Relaxed structures from a DFT study of the reaction SiHCl* → Si* + HCl(g) (elimination from an adsorbed fragment; the group's Cl leaves with one of its own H atoms) bridging neighbouring atoms of two dimers in one row (Si and Si) on otherwise clean Si(001)-2×1

They can include metastable forms and reference structures, such as a clean host or a free molecule. Learned potentials proposed many of the starting structures, and made any amorphous part.

A slab (ClH33Si113), relaxed in r2SCAN+rVV10 with the first 64 atoms held:
147
Lattice="15.3748 0 0 0 15.3748 0 0 0 25" pbc="T T F"
H 1.922 0.789 6
H 5.766 0.789 6
H 9.609 0.789 6
H 13.453 0.789 6
H 1.922 3.055 6
H 5.766 3.055 6
H 9.609 3.055 6
H 13.453 3.055 6
H 1.922 4.633 6
H 5.766 4.633 6
H 9.609 4.633 6
H 13.453 4.633 6
H 1.922 6.899 6
H 5.766 6.899 6
H 9.609 6.899 6
H 13.453 6.899 6
H 1.922 8.476 6
H 5.766 8.476 6
H 9.609 8.476 6
H 13.453 8.476 6
H 1.922 10.742 6
H 5.766 10.742 6
H 9.609 10.742 6
H 13.453 10.742 6
H 1.922 12.32 6
H 5.766 12.32 6
H 9.609 12.32 6
H 13.453 12.32 6
H 1.922 14.586 6
H 5.766 14.586 6
H 9.609 14.586 6
H 13.453 14.586 6
Si 1.922 1.922 6.968
Si 5.766 1.922 6.968
Si 9.609 1.922 6.968
Si 13.453 1.922 6.968
Si 1.922 5.766 6.968
Si 5.766 5.766 6.968
Si 9.609 5.766 6.968
Si 13.453 5.766 6.968
Si 1.922 9.609 6.968
Si 5.766 9.609 6.968
Si 9.609 9.609 6.968
Si 13.453 9.609 6.968
Si 1.922 13.453 6.968
Si 5.766 13.453 6.968
Si 9.609 13.453 6.968
Si 13.453 13.453 6.968
Si 0 1.922 8.327
Si 3.844 1.922 8.327
Si 7.687 1.922 8.327
Si 11.531 1.922 8.327
Si 0 5.766 8.327
Si 3.844 5.766 8.327
Si 7.687 5.766 8.327
Si 11.531 5.766 8.327
Si 0 9.609 8.327
Si 3.844 9.609 8.327
Si 7.687 9.609 8.327
Si 11.531 9.609 8.327
Si 0 13.453 8.327
Si 3.844 13.453 8.327
Si 7.687 13.453 8.327
Si 11.531 13.453 8.327
Si 15.314 0.001 9.674
Si 3.908 3.846 9.69
Si 7.667 3.845 9.695
Si 15.344 3.844 9.693
Si 11.562 3.851 9.709
Si 3.863 7.679 9.676
Si 7.651 7.693 9.691
Si 11.578 7.676 9.669
Si 15.329 7.682 9.673
Si 3.896 11.539 9.67
Si 7.661 11.534 9.673
Si 11.599 11.542 9.668
Si 15.361 11.532 9.68
Si 3.868 15.372 9.692
Si 7.625 15.367 9.692
Si 11.527 15.366 9.697
Si 1.89 0.006 10.936
Si 1.947 3.848 10.941
Si 1.901 7.686 10.939
Si 9.633 7.67 10.934
Si 1.951 11.534 10.939
Si 9.64 11.561 10.906
Si 9.604 3.873 11.002
Si 9.564 15.354 10.987
Si 13.424 0.009 11.123
Si 5.739 7.666 11.119
Si 13.454 7.662 11.121
Si 5.774 11.547 11.117
Si 13.481 11.523 11.127
Si 5.796 3.851 11.159
Si 13.461 3.85 11.156
Si 5.745 15.365 11.164
Si 9.706 9.638 12.172
Si 1.914 1.924 12.266
Si 9.578 1.92 12.295
Si 1.917 5.768 12.273
Si 9.602 5.808 12.345
Si 1.942 9.611 12.262
Si 9.521 13.407 12.327
Si 1.912 13.459 12.26
Si 5.729 9.605 12.466
Si 13.502 9.589 12.505
Si 13.482 13.456 12.511
Si 5.759 1.921 12.564
Si 13.445 1.913 12.552
Si 5.774 5.779 12.579
Si 13.428 5.769 12.574
Si 5.762 13.436 12.582
Si 7.832 9.586 13.494
Si 0.1 1.817 13.803
Si 7.776 1.814 13.833
Si 3.726 2.031 13.806
Si 11.413 1.989 13.806
Si 3.734 5.659 13.805
Si 11.396 5.794 13.834
Si 0.097 5.88 13.804
Si 11.515 9.407 13.766
Si 0.126 9.485 13.788
Si 3.752 9.714 13.798
Si 3.718 13.348 13.8
Si 11.459 13.42 13.762
Si 0.104 13.571 13.802
Si 7.773 5.903 13.909
Si 7.756 13.442 13.92
Si 2.839 0.003 14.54
Si 0.982 3.851 14.535
Si 2.863 7.689 14.541
Si 10.639 11.392 14.513
Si 0.973 11.529 14.511
Si 8.668 3.847 14.587
Si 10.452 15.366 14.556
Si 8.559 7.907 14.982
Si 8.312 11.339 14.978
Si 10.89 3.864 15.14
Si 10.966 7.67 15.232
Si 3.186 11.53 15.239
Si 0.614 0.006 15.269
Si 3.206 3.845 15.263
Si 0.636 7.688 15.268
Si 8.252 15.345 15.275
Si 7.859 9.555 16.576
Cl 5.803 9.508 16.867
H 8.452 9.624 17.941

A slab (H35Si113, net moment 1 μB), relaxed in r2SCAN+rVV10 with the first 64 atoms held:
148
Lattice="15.3748 0 0 0 15.3748 0 0 0 25" pbc="T T F"
H 1.922 0.789 6
H 5.766 0.789 6
H 9.609 0.789 6
H 13.453 0.789 6
H 1.922 3.055 6
H 5.766 3.055 6
H 9.609 3.055 6
H 13.453 3.055 6
H 1.922 4.633 6
H 5.766 4.633 6
H 9.609 4.633 6
H 13.453 4.633 6
H 1.922 6.899 6
H 5.766 6.899 6
H 9.609 6.899 6
H 13.453 6.899 6
H 1.922 8.476 6
H 5.766 8.476 6
H 9.609 8.476 6
H 13.453 8.476 6
H 1.922 10.742 6
H 5.766 10.742 6
H 9.609 10.742 6
H 13.453 10.742 6
H 1.922 12.32 6
H 5.766 12.32 6
H 9.609 12.32 6
H 13.453 12.32 6
H 1.922 14.586 6
H 5.766 14.586 6
H 9.609 14.586 6
H 13.453 14.586 6
Si 1.922 1.922 6.968
Si 5.766 1.922 6.968
Si 9.609 1.922 6.968
Si 13.453 1.922 6.968
Si 1.922 5.766 6.968
Si 5.766 5.766 6.968
Si 9.609 5.766 6.968
Si 13.453 5.766 6.968
Si 1.922 9.609 6.968
Si 5.766 9.609 6.968
Si 9.609 9.609 6.968
Si 13.453 9.609 6.968
Si 1.922 13.453 6.968
Si 5.766 13.453 6.968
Si 9.609 13.453 6.968
Si 13.453 13.453 6.968
Si 0 1.922 8.327
Si 3.844 1.922 8.327
Si 7.687 1.922 8.327
Si 11.531 1.922 8.327
Si 0 5.766 8.327
Si 3.844 5.766 8.327
Si 7.687 5.766 8.327
Si 11.531 5.766 8.327
Si 0 9.609 8.327
Si 3.844 9.609 8.327
Si 7.687 9.609 8.327
Si 11.531 9.609 8.327
Si 0 13.453 8.327
Si 3.844 13.453 8.327
Si 7.687 13.453 8.327
Si 11.531 13.453 8.327
Si 3.862 -0.001 9.691
Si 15.325 0.002 9.684
Si 3.893 3.844 9.688
Si 7.667 3.845 9.693
Si 11.576 3.849 9.7
Si 15.353 3.843 9.688
Si 3.849 7.682 9.671
Si 7.638 7.689 9.678
Si 11.574 7.684 9.675
Si 15.335 7.684 9.678
Si 3.879 11.538 9.669
Si 7.661 11.531 9.676
Si 11.598 11.533 9.677
Si 15.364 11.533 9.678
Si 7.632 15.372 9.694
Si 11.542 15.37 9.698
Si 9.606 7.669 10.926
Si 9.632 11.541 10.926
Si 1.899 0.004 10.958
Si 1.94 3.842 10.956
Si 9.617 3.851 10.983
Si 1.904 7.685 10.957
Si 1.942 11.537 10.954
Si 9.577 15.362 10.982
Si 13.434 0.011 11.136
Si 5.787 3.837 11.143
Si 13.474 3.843 11.147
Si 5.73 7.669 11.102
Si 13.453 7.673 11.128
Si 13.49 11.538 11.126
Si 5.766 11.559 11.103
Si 5.743 0.001 11.152
Si 9.744 9.604 12.2
Si 1.922 1.923 12.282
Si 9.601 1.918 12.309
Si 1.917 5.764 12.277
Si 9.618 5.79 12.303
Si 1.942 9.613 12.269
Si 9.58 13.42 12.301
Si 1.924 13.456 12.277
Si 5.685 9.613 12.442
Si 5.725 5.771 12.539
Si 13.531 9.608 12.506
Si 13.487 13.46 12.529
Si 5.752 1.922 12.562
Si 13.459 1.923 12.56
Si 13.461 5.762 12.555
Si 5.746 13.447 12.559
Si 7.788 9.613 13.497
Si 11.514 9.606 13.734
Si 0.11 1.82 13.809
Si 7.776 1.818 13.823
Si 3.729 2.028 13.813
Si 11.432 2.029 13.824
Si 3.721 5.651 13.81
Si 11.423 5.706 13.8
Si 7.745 5.812 13.805
Si 0.11 5.866 13.807
Si 0.143 9.506 13.8
Si 3.741 9.717 13.808
Si 3.728 13.355 13.808
Si 11.452 13.429 13.757
Si 7.77 13.509 13.835
Si 0.118 13.564 13.811
Si 2.859 0.004 14.543
Si 0.984 3.843 14.54
Si 2.869 7.685 14.524
Si 0.999 11.537 14.526
Si 10.517 0.026 14.571
Si 8.693 3.822 14.596
Si 8.529 7.776 14.877
Si 8.47 11.473 14.855
Si 10.914 7.696 14.952
Si 10.853 11.496 14.957
Si 10.922 3.872 15.235
Si 0.635 0.004 15.265
Si 3.207 3.841 15.273
Si 0.649 7.687 15.255
Si 3.223 11.537 15.264
Si 8.294 15.356 15.25
H 6.114 9.584 15.954
Si 7.615 9.612 16.01
H 11.349 7.75 16.378
H 11.313 11.485 16.375

A slab (H32Si113), relaxed in r2SCAN+rVV10 with the first 64 atoms held:
145
Lattice="15.3748 0 0 0 15.3748 0 0 0 25" pbc="T T F"
H 1.922 0.789 6
H 5.766 0.789 6
H 9.609 0.789 6
H 13.453 0.789 6
H 1.922 3.055 6
H 5.766 3.055 6
H 9.609 3.055 6
H 13.453 3.055 6
H 1.922 4.633 6
H 5.766 4.633 6
H 9.609 4.633 6
H 13.453 4.633 6
H 1.922 6.899 6
H 5.766 6.899 6
H 9.609 6.899 6
H 13.453 6.899 6
H 1.922 8.476 6
H 5.766 8.476 6
H 9.609 8.476 6
H 13.453 8.476 6
H 1.922 10.742 6
H 5.766 10.742 6
H 9.609 10.742 6
H 13.453 10.742 6
H 1.922 12.32 6
H 5.766 12.32 6
H 9.609 12.32 6
H 13.453 12.32 6
H 1.922 14.586 6
H 5.766 14.586 6
H 9.609 14.586 6
H 13.453 14.586 6
Si 1.922 1.922 6.968
Si 5.766 1.922 6.968
Si 9.609 1.922 6.968
Si 13.453 1.922 6.968
Si 1.922 5.766 6.968
Si 5.766 5.766 6.968
Si 9.609 5.766 6.968
Si 13.453 5.766 6.968
Si 1.922 9.609 6.968
Si 5.766 9.609 6.968
Si 9.609 9.609 6.968
Si 13.453 9.609 6.968
Si 1.922 13.453 6.968
Si 5.766 13.453 6.968
Si 9.609 13.453 6.968
Si 13.453 13.453 6.968
Si 0 1.922 8.327
Si 3.844 1.922 8.327
Si 7.687 1.922 8.327
Si 11.531 1.922 8.327
Si 0 5.766 8.327
Si 3.844 5.766 8.327
Si 7.687 5.766 8.327
Si 11.531 5.766 8.327
Si 0 9.609 8.327
Si 3.844 9.609 8.327
Si 7.687 9.609 8.327
Si 11.531 9.609 8.327
Si 0 13.453 8.327
Si 3.844 13.453 8.327
Si 7.687 13.453 8.327
Si 11.531 13.453 8.327
Si 15.318 0.002 9.677
Si 3.912 3.846 9.687
Si 7.671 3.846 9.691
Si 15.355 3.843 9.686
Si 11.574 3.851 9.7
Si 3.848 7.677 9.667
Si 7.643 7.688 9.684
Si 11.555 7.684 9.684
Si 15.321 7.684 9.674
Si 3.887 11.543 9.66
Si 7.673 11.532 9.68
Si 11.584 11.532 9.685
Si 15.361 11.534 9.679
Si 3.874 15.372 9.695
Si 7.633 15.37 9.693
Si 11.535 15.369 9.697
Si 1.896 0.002 10.938
Si 1.952 3.843 10.939
Si 1.894 7.687 10.94
Si 1.95 11.535 10.938
Si 9.618 3.861 10.985
Si 9.599 7.683 10.96
Si 9.632 11.531 10.958
Si 9.572 15.348 10.985
Si 13.432 0.01 11.129
Si 13.477 3.843 11.144
Si 5.726 7.659 11.093
Si 13.443 7.675 11.126
Si 13.485 11.537 11.126
Si 5.766 11.568 11.088
Si 5.801 3.847 11.154
Si 5.754 15.364 11.165
Si 1.923 1.922 12.267
Si 9.599 1.917 12.284
Si 1.925 5.764 12.266
Si 9.61 5.793 12.329
Si 1.945 9.612 12.262
Si 9.684 9.607 12.27
Si 9.56 13.416 12.329
Si 1.927 13.455 12.265
Si 5.692 9.616 12.396
Si 13.521 9.606 12.507
Si 13.486 13.464 12.526
Si 5.771 1.922 12.563
Si 13.453 1.92 12.553
Si 5.768 5.779 12.562
Si 13.462 5.763 12.552
Si 5.783 13.434 12.582
Si 7.716 9.622 13.546
Si 0.109 1.816 13.804
Si 7.795 1.82 13.826
Si 3.737 2.028 13.804
Si 11.42 2.019 13.805
Si 3.738 5.655 13.801
Si 11.437 5.691 13.807
Si 0.115 5.878 13.804
Si 0.139 9.501 13.793
Si 11.519 9.604 13.751
Si 3.768 9.717 13.79
Si 3.74 13.341 13.801
Si 11.462 13.425 13.768
Si 0.119 13.564 13.805
Si 7.772 5.896 13.877
Si 7.792 13.426 13.903
Si 0.992 3.846 14.539
Si 2.878 7.693 14.528
Si 1.01 11.533 14.529
Si 2.857 15.37 14.539
Si 10.506 0.014 14.555
Si 8.698 3.853 14.571
Si 10.875 7.685 14.889
Si 10.813 11.499 14.913
Si 8.515 7.865 15.024
Si 8.443 11.394 15.011
Si 10.919 3.851 15.222
Si 8.297 15.346 15.249
Si 0.633 0.003 15.265
Si 3.217 3.843 15.263
Si 0.652 7.693 15.261
Si 3.237 11.523 15.257
Si 7.175 9.599 15.902
